Relaxed structures from a DFT study of W on S's site in free-standing monolayer WS2 (2H) under 4% biaxial tension

They can include metastable forms and reference structures, such as a clean host or a free molecule. Learned potentials proposed many of the starting structures, and made any amorphous part.

A slab (S71W37, charge +1, net moment 1 μB), relaxed in r2SCAN+rVV10:
108
Lattice="19.7807 0 0 -9.8903 17.1306 0 0 0 19" pbc="T T F"
S 1.68 5.002 7.871
S 8.042 16.029 7.869
S 3.425 1.886 7.965
S 5.014 4.793 8.008
S 6.629 7.622 8.025
S -0.021 7.673 8.042
S 3.326 7.717 7.989
S 8.253 10.433 8.025
S 1.62 10.506 8.034
S 4.928 10.478 8.013
S 6.517 13.245 7.988
S 9.895 13.247 8.008
S 3.249 13.328 8.034
S -8.163 16.079 7.966
S 4.881 16.166 8.041
S 6.622 1.929 8.068
S 9.907 1.907 8.081
S 13.201 1.904 8.08
S 16.517 1.898 8.081
S -1.627 4.731 8.081
S 11.577 4.745 8.081
S 14.87 4.738 8.097
S 8.291 4.754 8.058
S -3.291 7.6 8.08
S 9.929 7.591 8.056
S 13.218 7.588 8.081
S 11.567 10.43 8.058
S -4.941 10.453 8.082
S -1.672 10.489 8.068
S -6.603 13.288 8.069
S -3.322 13.333 8.082
S -0.037 13.344 8.064
S -4.942 16.177 8.07
S -1.669 16.196 8.081
S 1.618 16.188 8.068
S 0.084 1.854 8.308
W 1.921 3.154 9.346
W 9.763 16.743 9.343
W 0.033 5.762 9.54
W 3.361 5.825 9.488
W 1.659 8.607 9.547
W 4.966 8.595 9.538
W 6.577 11.387 9.537
W 4.912 14.244 9.547
W 8.174 14.161 9.488
W 6.562 17.075 9.539
W 3.297 0.003 9.569
W 6.575 0.022 9.599
W 9.878 0.008 9.604
W 11.559 2.848 9.609
W 14.86 2.827 9.608
W 4.966 2.904 9.559
W 8.262 2.867 9.598
W -3.261 5.702 9.608
W 6.634 5.73 9.555
W 9.921 5.703 9.591
W 13.217 5.693 9.611
W 11.561 8.542 9.591
W -4.93 8.551 9.609
W -1.653 8.586 9.59
W 8.264 8.552 9.559
W -3.31 11.427 9.604
W -0.018 11.44 9.582
W 3.28 11.429 9.554
W 9.893 11.376 9.555
W 13.187 11.398 9.598
W 11.506 14.235 9.559
W -4.975 14.281 9.6
W -1.673 14.29 9.601
W 1.622 14.28 9.582
W 3.275 17.123 9.59
W -1.64 2.85 9.658
W 0.592 1.559 10.677
S 1.738 4.872 11.004
S 8.185 16.044 11.003
S 16.529 1.834 11.131
S 3.214 1.931 11.092
S 6.582 1.941 11.11
S 9.898 1.908 11.128
S 13.203 1.884 11.13
S 14.872 4.737 11.131
S -1.566 4.753 11.131
S 4.965 4.825 11.055
S 8.259 4.775 11.107
S 11.561 4.751 11.129
S -3.272 7.609 11.13
S 0.024 7.644 11.08
S 6.609 7.629 11.074
S 9.903 7.607 11.106
S 13.204 7.598 11.129
S 3.326 7.67 11.059
S 8.236 10.448 11.074
S 11.533 10.446 11.108
S -4.946 10.46 11.129
S -1.651 10.484 11.118
S 1.645 10.486 11.087
S 4.938 10.472 11.073
S -6.633 13.316 11.11
S -3.323 13.336 11.124
S -0.019 13.334 11.114
S 3.279 13.316 11.087
S 6.558 13.269 11.059
S 9.842 13.275 11.055
S 4.928 16.142 11.08
S -8.308 16.243 11.09
S -4.975 16.196 11.114
S -1.672 16.195 11.124
S 1.633 16.172 11.118

A slab (S71W37, charge +1, net moment 1 μB), relaxed in HSE06:
108
Lattice="19.7116 0 0 -9.8558 17.0708 0 0 0 19" pbc="T T F"
S -0.003 1.897 7.982
S 3.345 1.857 7.954
S 6.592 1.893 7.993
S 9.857 1.893 8
S 13.122 1.893 7.994
S 16.372 1.863 7.958
S 4.938 4.747 7.986
S 8.219 4.742 7.992
S 11.494 4.742 7.993
S 14.774 4.747 7.989
S -1.641 4.806 7.958
S 1.638 4.813 7.953
S -3.292 7.605 7.994
S -0.001 7.619 8.003
S 3.292 7.607 7.992
S 6.573 7.591 7.991
S 9.856 7.587 7.992
S 13.139 7.591 7.993
S -4.924 10.433 8
S -1.642 10.44 8.006
S 1.642 10.44 8.005
S 4.925 10.434 7.999
S 8.211 10.428 7.992
S 11.501 10.428 7.992
S -6.557 13.26 7.993
S -3.277 13.272 8.005
S 0.001 13.277 8.009
S 3.279 13.274 8.005
S 6.557 13.261 7.993
S 9.856 13.266 7.987
S -8.151 16.09 7.956
S -4.898 16.104 8.002
S -1.634 16.117 8.005
S 1.637 16.118 8.005
S 4.901 16.108 8.003
S 8.152 16.091 7.955
W 1.723 2.892 9.443
W 9.855 16.979 9.448
W 6.584 -0.001 9.521
W 9.857 -0.001 9.524
W 13.13 0 9.522
W 4.949 2.843 9.5
W 8.22 2.847 9.515
W 11.493 2.847 9.516
W 14.764 2.845 9.503
W 17.991 2.889 9.456
W -3.295 5.708 9.503
W -0.002 5.715 9.5
W 3.294 5.708 9.5
W 6.577 5.694 9.507
W 9.856 5.692 9.511
W 13.135 5.694 9.509
W -1.649 8.546 9.522
W 1.649 8.546 9.521
W 4.933 8.539 9.515
W 8.215 8.534 9.51
W 11.497 8.534 9.511
W 14.779 8.539 9.517
W -3.285 11.38 9.525
W 0 11.383 9.527
W 3.285 11.381 9.524
W 6.57 11.374 9.515
W 9.856 11.373 9.508
W 13.143 11.374 9.516
W -8.202 14.208 9.502
W -4.921 14.214 9.521
W -1.64 14.224 9.527
W 1.641 14.224 9.527
W 4.922 14.215 9.521
W 8.202 14.208 9.501
W -6.547 17.056 9.499
W 6.549 17.06 9.501
W 0.02 1.894 11.023
S 3.296 1.892 11.013
S 6.579 1.902 11.033
S 9.856 1.901 11.038
S 13.134 1.902 11.035
S 16.415 1.894 11.018
S 4.936 4.746 11.018
S 8.215 4.746 11.03
S 11.496 4.747 11.031
S 14.775 4.747 11.021
S -1.646 4.753 11.018
S 1.645 4.752 11.012
S -3.294 7.591 11.035
S 0 7.597 11.033
S 3.294 7.591 11.033
S 6.576 7.586 11.03
S 9.856 7.587 11.03
S 13.136 7.587 11.031
S -4.931 10.43 11.039
S -1.644 10.435 11.045
S 1.645 10.435 11.044
S 4.932 10.43 11.038
S 8.216 10.428 11.03
S 11.495 10.428 11.031
S -6.571 13.267 11.034
S -3.283 13.273 11.045
S 0.001 13.277 11.047
S 3.285 13.274 11.045
S 6.572 13.268 11.034
S 9.856 13.267 11.019
S -8.204 16.114 11.015
S -4.917 16.116 11.032
S -1.638 16.122 11.045
S 1.64 16.123 11.045
S 4.92 16.117 11.033
S 8.206 16.114 11.014

A slab (S71W37, charge +1, net moment 1 μB), relaxed in HSE06:
108
Lattice="19.7116 0 0 -9.8558 17.0708 0 0 0 19" pbc="T T F"
S 0.011 1.903 7.838
S 16.353 1.861 7.912
S -1.618 4.847 7.9
S -8.11 16.091 7.901
S 8.146 16.076 7.913
S 3.27 1.909 7.993
S 6.565 1.908 8.018
S 9.853 1.906 8.02
S 13.134 1.913 8.007
S 1.645 4.722 7.993
S 4.925 4.74 8.019
S 8.209 4.744 8.023
S 11.493 4.744 8.015
S 14.776 4.742 7.984
S -3.286 7.611 7.986
S 0.02 7.622 7.988
S 3.293 7.576 8.018
S 6.57 7.582 8.023
S 9.852 7.585 8.017
S 13.139 7.589 8.005
S -4.922 10.435 8
S -1.633 10.445 8.001
S 1.655 10.439 8.011
S 4.935 10.424 8.021
S 8.213 10.426 8.015
S 11.499 10.429 8.005
S -6.55 13.264 7.986
S -3.269 13.279 8.001
S 0.009 13.282 8.009
S 3.286 13.269 8.01
S 6.581 13.263 8.007
S 9.852 13.27 7.985
S -4.888 16.122 7.988
S -1.631 16.13 8.011
S 1.636 16.127 8.01
S 4.884 16.097 7.98
W 18.05 2.862 9.315
W 9.861 17.046 9.316
W 3.308 0.008 9.479
W 6.579 0.005 9.526
W 9.859 0.006 9.534
W 13.139 0.006 9.519
W 1.558 2.796 9.505
W 4.906 2.846 9.53
W 8.208 2.849 9.54
W 14.805 2.848 9.503
W 11.501 2.852 9.535
W -3.279 5.696 9.476
W 0.019 5.705 9.479
W 3.276 5.671 9.53
W 6.566 5.687 9.542
W 9.856 5.692 9.538
W 13.147 5.691 9.521
W -4.924 8.54 9.516
W -1.636 8.544 9.51
W 1.651 8.54 9.526
W 4.929 8.529 9.54
W 8.215 8.534 9.538
W 11.5 8.536 9.527
W -6.565 11.382 9.516
W -3.279 11.384 9.519
W 0.008 11.385 9.526
W 3.293 11.38 9.534
W 6.577 11.379 9.535
W 9.86 11.385 9.521
W -8.204 14.228 9.476
W -4.917 14.227 9.51
W -1.634 14.23 9.526
W 1.649 14.229 9.529
W 4.932 14.22 9.519
W 8.226 14.243 9.503
W 6.549 17.058 9.455
S -1.606 4.699 10.939
S -8.232 16.175 10.939
S 3.219 1.88 11.025
S 13.166 1.906 11.035
S 16.549 1.855 10.993
S 1.595 4.693 11.025
S 14.811 4.746 11.018
S -3.275 7.577 11.018
S 0.003 7.585 11.023
S 13.15 7.588 11.039
S -4.923 10.435 11.036
S -1.639 10.433 11.037
S 1.647 10.434 11.048
S 11.504 10.439 11.039
S -6.574 13.291 11.018
S -3.283 13.28 11.037
S 0.006 13.281 11.046
S 3.294 13.28 11.046
S 6.591 13.294 11.035
S 9.873 13.299 11.018
S -4.928 16.126 11.023
S -1.639 16.125 11.048
S 1.65 16.128 11.046
S 4.934 16.126 11.014
S 8.239 16.249 10.993
S 6.554 1.897 11.05
S 9.857 1.902 11.055
S 4.913 4.733 11.055
S 8.212 4.743 11.059
S 11.509 4.748 11.051
S 3.277 7.572 11.05
S 6.571 7.585 11.059
S 9.862 7.59 11.054
S 4.933 10.431 11.055
S 8.224 10.438 11.051
W -0.465 1.629 11.162

A slab (S71W37), relaxed in HSE06:
108
Lattice="19.7116 0 0 -9.8558 17.0708 0 0 0 19" pbc="T T F"
S 1.681 5.015 7.869
S 7.997 15.955 7.869
S 3.395 1.896 8.024
S 4.995 4.779 8.025
S 6.607 7.597 8.032
S -0.019 7.655 8.041
S 3.314 7.706 7.991
S 4.906 10.446 8.014
S 8.223 10.397 8.032
S 1.609 10.479 8.033
S 6.482 13.194 7.991
S 9.858 13.202 8.025
S 3.229 13.285 8.033
S -8.157 16.029 8.023
S 4.861 16.107 8.041
S 6.588 1.927 8.086
S 9.873 1.903 8.092
S 13.165 1.896 8.09
S 16.481 1.891 8.099
S -1.61 4.699 8.099
S 8.263 4.737 8.069
S 11.544 4.726 8.093
S 14.833 4.714 8.112
S -3.272 7.568 8.09
S 9.899 7.563 8.066
S 13.178 7.556 8.093
S -4.924 10.415 8.092
S 11.528 10.393 8.069
S -1.671 10.457 8.073
S -6.587 13.248 8.086
S -3.318 13.292 8.092
S -0.044 13.304 8.068
S -4.938 16.129 8.088
S -1.671 16.145 8.092
S 1.608 16.136 8.073
S 0.108 1.835 8.347
W 1.878 3.199 9.39
W 9.669 16.691 9.389
W 0.056 5.756 9.539
W 3.348 5.828 9.491
W 1.651 8.592 9.543
W 4.947 8.575 9.536
W 6.546 11.346 9.536
W 3.262 11.395 9.549
W 8.126 14.103 9.491
W 4.884 14.192 9.543
W 6.542 16.991 9.539
W 6.547 0.023 9.61
W 9.84 0.009 9.606
W 11.525 2.836 9.613
W 14.822 2.807 9.616
W 4.947 2.906 9.576
W 8.234 2.858 9.604
W -3.232 5.678 9.616
W 6.611 5.715 9.56
W 9.891 5.682 9.596
W 13.181 5.668 9.618
W -4.907 8.518 9.613
W 8.236 8.523 9.561
W 11.524 8.51 9.596
W -1.644 8.561 9.589
W 9.856 11.334 9.56
W -3.3 11.39 9.606
W -0.022 11.406 9.579
W 13.141 11.357 9.604
W -4.959 14.236 9.61
W -1.672 14.243 9.603
W 1.61 14.233 9.579
W 11.456 14.179 9.576
W -6.563 17.067 9.607
W 3.263 17.06 9.59
W -1.607 2.825 9.664
W 0.71 1.488 10.671
S 1.741 4.903 11.029
S 8.124 15.958 11.029
S 16.49 1.812 11.126
S 3.213 1.945 11.114
S 6.561 1.939 11.113
S 9.867 1.901 11.126
S 13.164 1.871 11.127
S -1.536 4.73 11.126
S 11.527 4.732 11.128
S 14.835 4.713 11.13
S 4.943 4.827 11.056
S 8.232 4.761 11.106
S -3.251 7.581 11.127
S 0.027 7.629 11.075
S 6.583 7.609 11.07
S 9.87 7.58 11.103
S 13.165 7.568 11.128
S 3.313 7.664 11.054
S -4.926 10.421 11.126
S 4.914 10.441 11.065
S 8.201 10.411 11.07
S 11.492 10.407 11.106
S -1.645 10.452 11.112
S 1.635 10.459 11.08
S 6.518 13.216 11.054
S 9.791 13.222 11.056
S -6.611 13.265 11.113
S -3.312 13.29 11.124
S -0.022 13.291 11.107
S 3.26 13.272 11.08
S -4.948 16.134 11.131
S -1.666 16.14 11.123
S 1.625 16.116 11.112
S 4.906 16.079 11.075
S -8.29 16.16 11.114

A slab (S71W37, net moment 2 μB), relaxed in HSE06:
108
Lattice="19.7116 0 0 -9.8558 17.0708 0 0 0 19" pbc="T T F"
S -0.021 1.886 7.833
S 3.346 1.845 7.862
S 6.582 1.896 7.93
S 9.859 1.898 7.941
S 13.139 1.897 7.937
S 16.404 1.88 7.897
S 4.921 4.738 7.926
S 8.209 4.74 7.941
S 11.493 4.74 7.94
S 14.776 4.742 7.926
S -1.653 4.781 7.886
S 1.627 4.818 7.863
S -3.295 7.599 7.923
S -0.007 7.632 7.909
S 3.29 7.596 7.931
S 6.567 7.584 7.941
S 9.85 7.584 7.941
S 13.134 7.586 7.935
S -4.93 10.431 7.931
S -1.643 10.445 7.928
S 1.648 10.445 7.933
S 4.93 10.434 7.942
S 8.209 10.428 7.94
S 11.494 10.427 7.935
S -6.565 13.263 7.923
S -3.273 13.27 7.928
S 0.007 13.281 7.935
S 3.288 13.278 7.939
S 6.57 13.275 7.937
S 9.852 13.271 7.926
S -8.183 16.094 7.886
S -4.891 16.093 7.908
S -1.628 16.12 7.932
S 1.645 16.123 7.939
S 4.918 16.117 7.931
S 8.187 16.113 7.897
W 1.645 2.846 9.299
W 0.016 0.002 9.378
W 16.425 0 9.432
W 4.919 2.83 9.429
W 14.791 2.846 9.44
W -1.634 2.858 9.379
W -3.29 5.697 9.431
W -0.019 5.723 9.405
W 3.267 5.688 9.43
W -1.649 8.549 9.44
W 1.64 8.546 9.443
W 14.78 8.537 9.449
W -3.285 11.381 9.449
W 13.141 11.377 9.449
W -8.209 14.219 9.431
W -4.919 14.213 9.439
W 8.218 14.233 9.44
W -6.549 17.038 9.404
W -3.276 17.063 9.442
W 9.86 0 9.456
W 13.143 0.001 9.455
W 8.212 2.843 9.456
W 11.5 2.845 9.458
W 6.56 5.684 9.454
W 9.851 5.688 9.458
W 13.139 5.69 9.451
W 4.925 8.535 9.457
W 8.209 8.532 9.459
W 11.494 8.533 9.455
W 0.001 11.386 9.451
W 3.287 11.384 9.457
W 6.571 11.382 9.459
W 9.854 11.38 9.451
W -1.637 14.224 9.451
W 1.646 14.227 9.457
W 4.93 14.227 9.455
S 3.213 1.857 10.901
S 16.48 1.899 10.939
S -1.621 4.726 10.927
S 1.571 4.696 10.902
S -0.008 7.597 10.947
S -8.214 16.15 10.926
S -4.922 16.11 10.946
S 8.242 16.17 10.939
S 6.556 1.89 10.96
S 9.856 1.896 10.975
S 13.155 1.9 10.969
S 4.902 4.726 10.954
S 8.203 4.738 10.973
S 11.499 4.742 10.974
S 14.791 4.741 10.958
S -3.285 7.586 10.958
S 3.272 7.576 10.961
S 6.563 7.58 10.974
S 9.853 7.585 10.975
S 13.141 7.586 10.969
S -4.929 10.432 10.967
S -1.644 10.436 10.966
S 1.642 10.434 10.969
S 4.927 10.432 10.975
S 8.214 10.433 10.974
S 11.497 10.433 10.969
S -6.571 13.279 10.958
S -3.282 13.274 10.966
S 0.002 13.278 10.971
S 3.289 13.28 10.975
S 6.58 13.288 10.97
S 9.859 13.285 10.958
S -1.641 16.12 10.969
S 1.647 16.124 10.974
S 4.936 16.127 10.965
W 0.177 1.992 11.167

A slab (S71W37, charge -1, net moment 1 μB), relaxed in r2SCAN+rVV10:
108
Lattice="19.7807 0 0 -9.8903 17.1306 0 0 0 19" pbc="T T F"
S 1.679 5.036 7.863
S 8.018 16.013 7.864
S 3.394 1.897 8.017
S 4.998 4.784 8.031
S 6.624 7.62 8.034
S -0.019 7.686 8.043
S 3.321 7.735 7.993
S 8.251 10.437 8.034
S 1.616 10.515 8.036
S 4.923 10.481 8.019
S 6.501 13.241 7.993
S 3.24 13.328 8.036
S 9.894 13.264 8.031
S -8.188 16.096 8.016
S 4.873 16.158 8.043
S 6.616 1.92 8.085
S 9.908 1.906 8.094
S 13.211 1.9 8.091
S 16.541 1.89 8.104
S -1.608 4.715 8.104
S 11.583 4.741 8.094
S 14.886 4.729 8.112
S 8.286 4.752 8.071
S -3.282 7.594 8.091
S 9.93 7.59 8.068
S 13.223 7.583 8.094
S 11.566 10.433 8.071
S -4.939 10.451 8.094
S -1.672 10.491 8.076
S -6.596 13.295 8.085
S -3.315 13.328 8.091
S -0.037 13.345 8.071
S -4.928 16.168 8.085
S -1.662 16.192 8.091
S 1.617 16.188 8.076
S 0.104 1.843 8.317
W 1.876 3.215 9.387
W 9.694 16.753 9.387
W 0.059 5.781 9.543
W 3.34 5.851 9.494
W 4.961 8.603 9.543
W 6.569 11.387 9.543
W 8.142 14.166 9.494
W 6.562 17.043 9.543
W 6.588 0.012 9.612
W 9.881 0.003 9.612
W 11.566 2.844 9.617
W 14.872 2.815 9.618
W 4.96 2.886 9.577
W 8.259 2.863 9.608
W -3.244 5.698 9.618
W 6.626 5.73 9.563
W 9.923 5.7 9.6
W 13.227 5.686 9.621
W -4.923 8.547 9.617
W 11.563 8.541 9.6
W -1.65 8.591 9.596
W 1.657 8.625 9.55
W 8.26 8.554 9.566
W -3.305 11.426 9.612
W -0.018 11.443 9.587
W 3.274 11.433 9.558
W 9.889 11.381 9.563
W 13.189 11.4 9.608
W 4.898 14.238 9.55
W 11.519 14.246 9.577
W -4.959 14.273 9.612
W -1.668 14.286 9.609
W 1.62 14.279 9.587
W -6.566 17.113 9.591
W 3.274 17.118 9.596
W -1.601 2.828 9.678
W 0.679 1.512 10.683
S 1.738 4.917 11.038
S 8.15 16.022 11.038
S 16.551 1.816 11.132
S 3.215 1.938 11.093
S 6.585 1.932 11.121
S 9.901 1.906 11.134
S 13.211 1.877 11.136
S -1.539 4.744 11.132
S 11.566 4.748 11.135
S 14.89 4.727 11.137
S 4.949 4.826 11.054
S 8.255 4.774 11.112
S -3.263 7.605 11.136
S 6.603 7.63 11.078
S 9.902 7.606 11.11
S 13.21 7.594 11.135
S 0.027 7.658 11.085
S 3.321 7.69 11.065
S 11.531 10.448 11.112
S -4.942 10.457 11.134
S -1.648 10.485 11.124
S 1.643 10.495 11.093
S 4.932 10.476 11.076
S 8.232 10.451 11.078
S -6.623 13.315 11.12
S -3.313 13.328 11.134
S -0.016 13.333 11.119
S 3.271 13.315 11.093
S 6.539 13.264 11.065
S 9.833 13.285 11.054
S 4.921 16.133 11.085
S -8.313 16.23 11.094
S -4.95 16.181 11.13
S -1.661 16.189 11.134
S 1.634 16.17 11.124

A slab (S71W37, charge -1, net moment 3 μB), relaxed in r2SCAN+rVV10:
108
Lattice="19.7807 0 0 -9.8903 17.1306 0 0 0 19" pbc="T T F"
S 0 1.902 7.904
S 3.341 1.876 7.886
S 6.609 1.897 7.921
S 9.89 1.899 7.928
S 13.172 1.897 7.921
S 16.441 1.877 7.887
S -1.648 4.808 7.887
S 1.648 4.808 7.887
S 4.949 4.76 7.917
S 8.244 4.757 7.925
S 11.536 4.757 7.925
S 14.832 4.76 7.916
S -3.3 7.628 7.921
S 0 7.645 7.918
S 3.3 7.628 7.921
S 6.594 7.615 7.925
S 9.89 7.613 7.926
S 13.187 7.615 7.925
S -4.942 10.47 7.928
S -1.648 10.478 7.927
S 1.648 10.478 7.927
S 4.942 10.47 7.928
S 8.24 10.466 7.925
S 11.541 10.466 7.925
S -6.582 13.312 7.921
S -3.288 13.318 7.927
S 0 13.323 7.93
S 3.288 13.319 7.927
S 6.581 13.312 7.921
S 9.89 13.319 7.917
S -8.198 16.153 7.887
S -4.917 16.162 7.918
S -1.64 16.172 7.927
S 1.64 16.173 7.927
S 4.917 16.162 7.918
S 8.198 16.153 7.887
W 4.957 2.849 9.43
W 14.824 2.849 9.43
W 1.69 2.878 9.387
W 8.245 2.853 9.447
W 11.536 2.853 9.447
W 18.091 2.878 9.389
W -3.298 5.722 9.43
W 0 5.74 9.428
W 3.298 5.722 9.431
W 6.595 5.71 9.442
W 9.89 5.709 9.447
W 13.185 5.71 9.442
W -4.945 8.568 9.447
W -1.651 8.578 9.446
W 1.65 8.578 9.446
W 4.945 8.568 9.447
W 8.241 8.565 9.447
W 11.539 8.565 9.447
W -6.591 11.418 9.447
W 6.59 11.418 9.447
W 9.89 11.418 9.442
W -8.231 14.267 9.43
W -4.935 14.266 9.446
W 4.934 14.266 9.445
W 8.231 14.267 9.43
W -6.567 17.114 9.428
W -3.284 17.125 9.446
W 3.284 17.125 9.445
W 6.567 17.114 9.428
W 9.89 17.083 9.389
W -3.294 11.421 9.451
W 0 11.423 9.452
W 3.293 11.421 9.451
W -1.645 14.273 9.452
W 1.645 14.273 9.452
W 0 17.126 9.451
S 3.276 1.895 10.94
S 16.504 1.895 10.94
S -1.632 4.743 10.94
S 1.631 4.743 10.94
S -8.246 16.2 10.94
S 8.246 16.199 10.94
S 6.593 1.901 10.965
S 9.89 1.902 10.97
S 13.188 1.901 10.965
S 4.942 4.756 10.953
S 8.241 4.758 10.966
S 11.54 4.758 10.966
S 14.839 4.756 10.953
S -3.296 7.613 10.965
S 0 7.627 10.962
S 3.295 7.613 10.965
S 6.593 7.612 10.966
S 9.89 7.613 10.967
S 13.187 7.611 10.966
S -4.945 10.468 10.97
S -1.648 10.472 10.974
S 1.648 10.472 10.974
S 4.944 10.468 10.97
S 8.243 10.469 10.966
S 11.538 10.469 10.966
S -6.593 13.324 10.965
S -3.293 13.321 10.974
S 0 13.323 10.975
S 3.293 13.321 10.974
S 6.592 13.324 10.965
S 9.89 13.327 10.953
S -4.933 16.171 10.962
S -1.645 16.176 10.974
S 1.645 16.176 10.974
S 4.933 16.171 10.962
W 0.003 1.904 11.114

A slab (S71W37, charge -1, net moment 1 μB), relaxed in HSE06:
108
Lattice="19.7116 0 0 -9.8558 17.0708 0 0 0 19" pbc="T T F"
S 1.675 5.028 7.869
S 7.982 15.951 7.87
S 3.383 1.892 8.026
S 4.981 4.768 8.038
S 6.601 7.595 8.038
S -0.02 7.661 8.046
S 3.309 7.713 7.996
S 4.904 10.446 8.022
S 8.221 10.402 8.038
S 1.61 10.48 8.039
S 6.474 13.194 7.996
S 9.86 13.218 8.038
S 3.227 13.282 8.039
S -8.16 16.039 8.026
S 4.855 16.103 8.046
S 6.593 1.912 8.089
S 9.873 1.9 8.098
S 13.163 1.895 8.094
S 16.481 1.887 8.107
S -1.607 4.7 8.107
S 8.256 4.736 8.075
S 11.54 4.727 8.097
S 14.831 4.715 8.116
S -3.272 7.569 8.094
S 9.894 7.565 8.072
S 13.175 7.558 8.097
S -4.923 10.415 8.098
S 11.525 10.398 8.075
S -1.666 10.454 8.078
S -6.572 13.249 8.089
S -3.303 13.282 8.095
S -0.037 13.299 8.074
S -4.909 16.111 8.091
S -1.655 16.135 8.095
S 1.612 16.132 8.078
S 0.104 1.837 8.329
W 1.864 3.209 9.391
W 9.653 16.697 9.391
W 0.057 5.763 9.542
W 3.33 5.838 9.494
W 1.651 8.597 9.549
W 4.943 8.575 9.542
W 6.544 11.347 9.542
W 8.108 14.113 9.494
W 4.878 14.188 9.549
W 6.536 16.985 9.542
W 6.569 0.012 9.613
W 9.847 0.003 9.61
W 11.524 2.836 9.616
W 14.818 2.807 9.618
W 4.946 2.876 9.578
W 8.23 2.854 9.608
W -3.235 5.68 9.618
W 6.603 5.712 9.563
W 9.887 5.681 9.599
W 13.178 5.669 9.62
W -4.908 8.518 9.616
W 8.23 8.525 9.565
W 11.522 8.513 9.599
W -1.645 8.562 9.594
W 9.853 11.341 9.563
W -3.292 11.387 9.61
W -0.018 11.403 9.586
W 3.261 11.395 9.556
W 13.142 11.361 9.608
W -4.94 14.221 9.613
W -1.662 14.237 9.608
W 1.614 14.23 9.586
W 11.481 14.193 9.578
W -6.541 17.053 9.593
W 3.261 17.06 9.594
W -1.605 2.823 9.675
W 0.677 1.506 10.682
S 4.931 4.813 11.049
S 1.734 4.909 11.035
S 9.796 13.239 11.049
S 8.115 15.959 11.034
S 16.487 1.811 11.127
S 3.203 1.938 11.087
S 6.566 1.925 11.117
S 9.867 1.9 11.127
S 13.163 1.872 11.13
S -1.538 4.733 11.127
S 11.524 4.733 11.129
S 14.834 4.713 11.131
S 8.225 4.759 11.107
S -3.253 7.581 11.13
S 0.026 7.633 11.079
S 6.579 7.606 11.073
S 9.866 7.581 11.104
S 13.162 7.569 11.129
S 3.309 7.668 11.06
S -4.925 10.421 11.127
S -1.642 10.449 11.118
S 4.913 10.441 11.071
S 8.201 10.416 11.073
S 11.489 10.413 11.107
S 1.636 10.459 11.088
S 6.512 13.216 11.06
S -6.598 13.267 11.117
S -3.299 13.281 11.129
S -0.016 13.287 11.113
S 3.259 13.27 11.088
S -4.928 16.122 11.125
S -1.653 16.132 11.129
S 1.628 16.114 11.118
S 4.902 16.077 11.079
S -8.29 16.171 11.087

A slab (S71W37, charge -1, net moment 3 μB), relaxed in HSE06:
108
Lattice="19.7116 0 0 -9.8558 17.0708 0 0 0 19" pbc="T T F"
S 0 1.897 7.875
S 3.327 1.873 7.852
S 6.585 1.892 7.886
S 9.857 1.894 7.894
S 13.129 1.892 7.888
S 16.386 1.873 7.854
S 4.933 4.744 7.883
S 8.216 4.741 7.892
S 11.497 4.741 7.892
S 14.78 4.744 7.884
S -1.642 4.789 7.854
S 1.643 4.79 7.852
S -3.287 7.601 7.887
S 0 7.616 7.883
S 3.289 7.601 7.887
S 6.571 7.59 7.892
S 9.857 7.587 7.893
S 13.142 7.589 7.892
S -4.925 10.434 7.894
S -1.641 10.441 7.893
S 1.643 10.441 7.893
S 4.926 10.434 7.894
S 8.212 10.431 7.892
S 11.501 10.431 7.892
S -6.56 13.268 7.887
S -3.277 13.273 7.893
S 0.001 13.277 7.896
S 3.278 13.274 7.893
S 6.561 13.268 7.888
S 9.856 13.273 7.884
S -8.171 16.099 7.852
S -4.902 16.108 7.882
S -1.634 16.118 7.893
S 1.636 16.118 7.893
S 4.903 16.108 7.884
S 8.172 16.099 7.853
W 1.682 2.868 9.344
W 18.032 2.867 9.347
W 9.856 17.026 9.345
W 4.938 2.841 9.392
W 8.216 2.843 9.409
W 11.497 2.843 9.41
W 14.775 2.841 9.394
W -3.286 5.701 9.393
W 0.001 5.717 9.389
W 3.287 5.701 9.392
W 6.572 5.691 9.404
W 9.856 5.69 9.409
W 13.141 5.691 9.405
W -4.927 8.538 9.409
W -1.643 8.547 9.407
W 1.645 8.547 9.407
W 4.928 8.538 9.409
W 8.213 8.536 9.409
W 11.5 8.536 9.409
W -6.567 11.38 9.409
W -3.282 11.382 9.412
W 0.001 11.384 9.413
W 3.283 11.382 9.413
W 6.568 11.38 9.41
W 9.856 11.379 9.405
W -8.204 14.22 9.393
W -4.918 14.219 9.406
W -1.639 14.224 9.413
W 1.64 14.224 9.414
W 4.919 14.219 9.408
W 8.205 14.22 9.393
W -6.546 17.057 9.388
W -3.274 17.066 9.406
W 0.001 17.068 9.413
W 3.275 17.066 9.408
W 6.548 17.058 9.39
S 3.26 1.892 10.895
S 6.569 1.895 10.921
S 9.856 1.896 10.928
S 13.143 1.895 10.922
S 16.452 1.892 10.897
S -1.625 4.723 10.896
S 1.626 4.722 10.895
S 4.924 4.739 10.911
S 8.212 4.742 10.924
S 11.5 4.742 10.924
S 14.788 4.74 10.912
S -3.282 7.586 10.922
S 0.001 7.598 10.919
S 3.284 7.586 10.922
S 6.57 7.586 10.924
S 9.856 7.587 10.925
S 13.143 7.586 10.924
S -4.926 10.433 10.927
S -1.642 10.435 10.93
S 1.643 10.435 10.93
S 4.928 10.433 10.928
S 8.215 10.433 10.924
S 11.499 10.434 10.924
S -6.57 13.28 10.922
S -3.282 13.276 10.93
S 0 13.277 10.932
S 3.283 13.276 10.93
S 6.571 13.28 10.922
S 9.857 13.282 10.911
S -8.221 16.148 10.895
S -4.918 16.117 10.918
S -1.64 16.121 10.93
S 1.64 16.121 10.93
S 4.919 16.117 10.92
S 8.223 16.147 10.896
W 0.003 1.896 11.148
